Relaxed structures: Fd-3m Si(100) on P4/nmm BiOBr(001)

5 cells of Si(100) on 5 of BiOBr(001), with [03-1] along [120]; the film is strained by +2.2% and +2.2% in the plane and −1.9% along its normal. The learned potential PET-MAD placed the film on the substrate, for up to three pairs of terminations. DFT then relaxed up to 6 Å on each side of the interface, with the rest of the substrate held and the rest of the film rigid, and the same atoms of each slab alone.

The interface (Bi30Br30H10O30Si85), relaxed in r2SCAN+rVV10:
185
Lattice="3.9257 7.8514 0 -7.8514 3.9257 0 0 0 60.48" pbc="T T F"
Br -5.892 3.93 7.109
Br -1.967 3.93 7.109
Br 1.959 3.93 7.109
Br -1.967 7.856 7.109
Br 1.959 7.856 7.109
Bi -0.006 1.962 8.702
Bi -3.932 5.888 8.702
Bi -0.006 5.888 8.702
Bi -3.932 9.814 8.702
Bi -0.006 9.814 8.702
O -0.003 0.003 9.944
O -1.966 1.964 9.944
O -3.929 3.929 9.944
O -0.003 3.929 9.944
O -5.891 5.89 9.944
O -1.966 5.89 9.944
O 1.96 5.89 9.944
O -3.928 7.854 9.944
O -0.003 7.854 9.944
O -1.966 9.815 9.944
Bi -5.891 3.929 11.189
Bi -1.965 3.929 11.189
Bi 1.96 3.929 11.189
Bi -1.966 7.854 11.189
Bi 1.96 7.854 11.189
Br -3.926 1.963 12.73
Br 0 1.963 12.73
Br -3.926 5.889 12.73
Br 0 5.889 12.73
Br -3.926 9.814 12.73
Br -5.889 3.926 15.283
Br -1.963 3.926 15.283
Br 1.963 3.926 15.283
Br -1.963 7.851 15.283
Br 1.963 7.851 15.283
Bi -3.926 1.963 16.831
Bi 0 1.963 16.831
Bi -3.926 5.889 16.831
Bi 0 5.889 16.831
Bi -3.926 9.814 16.831
O 0 0 18.08
O -1.963 1.963 18.08
O -3.926 3.926 18.08
O 0 3.926 18.08
O -5.889 5.889 18.08
O -1.963 5.889 18.08
O 1.963 5.889 18.08
O -3.926 7.851 18.08
O 0 7.851 18.08
O -1.963 9.814 18.08
Bi -5.889 3.926 19.328
Bi -1.963 3.926 19.328
Bi 1.963 3.926 19.328
Bi -1.963 7.851 19.328
Bi 1.963 7.851 19.328
Br -3.926 1.963 20.876
Br 0 1.963 20.876
Br -3.926 5.889 20.876
Br 0 5.889 20.876
Br -3.926 9.814 20.876
Br -5.889 3.926 23.429
Br -1.963 3.926 23.429
Br 1.963 3.926 23.429
Br -1.963 7.851 23.429
Br 1.963 7.851 23.429
Bi -3.935 1.985 24.925
Bi 0.032 2.001 24.998
Bi -3.938 5.895 25.002
Bi -0.02 5.857 24.984
Bi -3.963 9.815 24.964
O 0.007 0.018 26.19
O -1.972 1.976 26.193
O -3.924 3.917 26.23
O -1.972 5.886 26.249
O 1.931 5.896 26.216
O -3.939 7.842 26.228
O -0.024 7.862 26.182
O -1.968 9.824 26.181
O -0.014 3.944 26.272
O -5.867 5.884 26.259
Bi -1.952 7.891 27.399
Bi 1.951 7.891 27.39
Bi -5.913 3.906 27.452
Bi -2.001 3.893 27.483
Bi -5.865 7.884 27.565
Br -3.954 9.857 28.825
Br -0.039 1.941 28.984
Br -0.04 9.721 28.997
Br -0.001 6.055 29.06
Br -3.844 5.809 29.258
Si -2.546 4.205 31.082
Si -5.622 8.184 31.128
Si -2.495 10.753 31.528
Si 0.787 6.122 31.585
Si 0.095 0.784 31.766
Si 1.852 8.072 32.443
Si -4.394 3.582 32.485
Si -1.363 5.708 32.505
Si -3.773 8.982 32.462
Si 1.128 2.724 32.575
Si -3.297 1.858 33.746
Si -2.49 7.412 33.76
Si -0.208 4.149 33.911
Si -5.54 5.085 33.918
Si 2.992 6.554 33.936
Si -0.936 8.565 35.137
Si -1.785 3.007 35.197
Si -7.184 3.879 35.192
Si 1.372 5.385 35.217
Si -3.998 6.266 35.212
Si -0.549 1.493 36.526
Si -2.904 4.634 36.526
Si 0.237 6.989 36.526
Si -5.259 7.774 36.526
Si -2.119 10.13 36.526
Si 1.022 2.671 37.858
Si -4.474 3.456 37.858
Si -1.334 5.812 37.858
Si 1.807 8.167 37.858
Si -3.689 8.952 37.858
Si -3.297 1.886 39.19
Si -0.156 4.241 39.19
Si -5.652 5.026 39.19
Si 2.985 6.597 39.19
Si -2.511 7.382 39.19
Si -1.726 3.064 40.522
Si -7.222 3.849 40.522
Si 1.414 5.419 40.522
Si -4.082 6.204 40.522
Si -0.941 8.56 40.522
Si -0.549 1.493 41.854
Si -2.904 4.634 41.854
Si 0.237 6.989 41.854
Si -5.259 7.774 41.854
Si -2.119 10.13 41.854
Si 1.022 2.671 43.186
Si -4.474 3.456 43.186
Si -1.334 5.812 43.186
Si 1.807 8.167 43.186
Si -3.689 8.952 43.186
Si -3.297 1.886 44.518
Si -0.156 4.241 44.518
Si -5.652 5.026 44.518
Si 2.985 6.597 44.518
Si -2.511 7.382 44.518
Si -1.726 3.064 45.85
Si -7.222 3.849 45.85
Si 1.414 5.419 45.85
Si -4.082 6.204 45.85
Si -0.941 8.56 45.85
Si -0.549 1.493 47.182
Si -2.904 4.634 47.182
Si 0.237 6.989 47.182
Si -5.259 7.774 47.182
Si -2.119 10.13 47.182
Si 1.02 2.674 48.51
Si -4.476 3.459 48.51
Si -1.335 5.814 48.51
Si 1.805 8.169 48.51
Si -3.691 8.955 48.51
Si -3.297 1.889 49.844
Si -0.157 4.245 49.844
Si -5.653 5.03 49.844
Si 2.984 6.6 49.844
Si -2.512 7.385 49.844
Si -1.729 3.067 51.174
Si -7.225 3.852 51.174
Si 1.412 5.423 51.174
Si -4.084 6.208 51.174
Si -0.943 8.563 51.174
Si -0.547 1.499 52.479
Si -2.902 4.64 52.479
Si 0.238 6.995 52.479
Si -5.258 7.781 52.479
Si -2.117 10.136 52.479
H -1.455 0.815 53.413
H 0.371 2.189 53.397
H -5.124 2.974 53.397
H -3.81 3.956 53.413
H -1.984 5.329 53.397
H -0.669 6.311 53.413
H -6.165 7.096 53.413
H 1.157 7.685 53.397
H -4.339 8.47 53.397
H -3.025 9.452 53.413

The strained slab of Fd-3m Si(100) alone (H10Si85), relaxed in r2SCAN+rVV10:
95
Lattice="3.9257 7.8514 0 -7.8514 3.9257 0 0 0 35.84" pbc="T T F"
Si -0.117 0.851 6.834
Si -3.413 5.181 6.861
Si -1.693 9.563 6.915
Si -4.745 6.954 7.434
Si -0.343 7.772 7.386
Si 0.881 2.593 8.057
Si -4.509 3.452 8.08
Si -1.517 5.86 8.114
Si 1.835 8.319 8.088
Si -3.608 8.907 8.132
Si -0.204 4.278 9.37
Si 2.946 6.589 9.37
Si -3.268 1.991 9.491
Si -5.753 4.935 9.466
Si -2.539 7.393 9.616
Si 1.368 5.429 10.745
Si -1.701 3.122 10.818
Si -7.324 3.818 10.811
Si -4.17 6.165 10.819
Si -0.922 8.625 10.827
Si -0.588 1.504 12.141
Si -2.943 4.644 12.141
Si 0.197 7 12.141
Si -5.299 7.785 12.141
Si -2.158 10.14 12.141
Si 0.982 2.682 13.473
Si -4.514 3.467 13.473
Si -1.373 5.822 13.473
Si 1.767 8.178 13.473
Si -3.728 8.963 13.473
Si -3.336 1.897 14.805
Si -0.195 4.252 14.805
Si -5.691 5.037 14.805
Si 2.945 6.607 14.805
Si -2.551 7.392 14.805
Si -1.766 3.074 16.137
Si -7.262 3.859 16.137
Si 1.375 5.43 16.137
Si -4.121 6.215 16.137
Si -0.981 8.57 16.137
Si -0.588 1.504 17.47
Si -2.943 4.644 17.47
Si 0.197 7 17.47
Si -5.299 7.785 17.47
Si -2.158 10.14 17.47
Si 0.982 2.682 18.802
Si -4.514 3.467 18.802
Si -1.373 5.822 18.802
Si 1.767 8.178 18.802
Si -3.728 8.963 18.802
Si -3.336 1.897 20.134
Si -0.195 4.252 20.134
Si -5.691 5.037 20.134
Si 2.945 6.607 20.134
Si -2.551 7.392 20.134
Si -1.766 3.074 21.466
Si -7.262 3.859 21.466
Si 1.375 5.43 21.466
Si -4.121 6.215 21.466
Si -0.981 8.57 21.466
Si -0.588 1.504 22.798
Si -2.943 4.644 22.798
Si 0.197 7 22.798
Si -5.299 7.785 22.798
Si -2.158 10.14 22.798
Si 0.981 2.684 24.126
Si -4.515 3.469 24.126
Si -1.375 5.825 24.126
Si 1.766 8.18 24.126
Si -3.73 8.965 24.126
Si -3.337 1.9 25.46
Si -0.196 4.255 25.46
Si -5.692 5.04 25.46
Si 2.945 6.611 25.46
Si -2.551 7.396 25.46
Si -1.768 3.078 26.79
Si -7.264 3.863 26.79
Si 1.373 5.433 26.79
Si -4.123 6.218 26.79
Si -0.983 8.574 26.79
Si -0.586 1.51 28.095
Si -2.942 4.651 28.095
Si 0.199 7.006 28.095
Si -5.297 7.791 28.095
Si -2.157 10.147 28.095
H -1.494 0.826 29.029
H 0.332 2.199 29.012
H -5.164 2.984 29.012
H -3.849 3.966 29.029
H -2.023 5.34 29.012
H -0.709 6.322 29.029
H -6.205 7.107 29.029
H 1.117 7.695 29.012
H -4.379 8.48 29.012
H -3.064 9.462 29.029
